Relaxed crystal structures

ScInN2 (Pmma), relaxed in r2SCAN:
{"group": "Pmma", "cell": {"a": 4.635, "b": 3.743, "c": 6.481}, "sites": [["Sc", "2e", 0.25, 0, 0.1697], ["In", "2f", 0.25, 0.5, 0.6699], ["N", "2e", 0.25, 0, 0.8448], ["N", "2f", 0.25, 0.5, 0.3313]]}
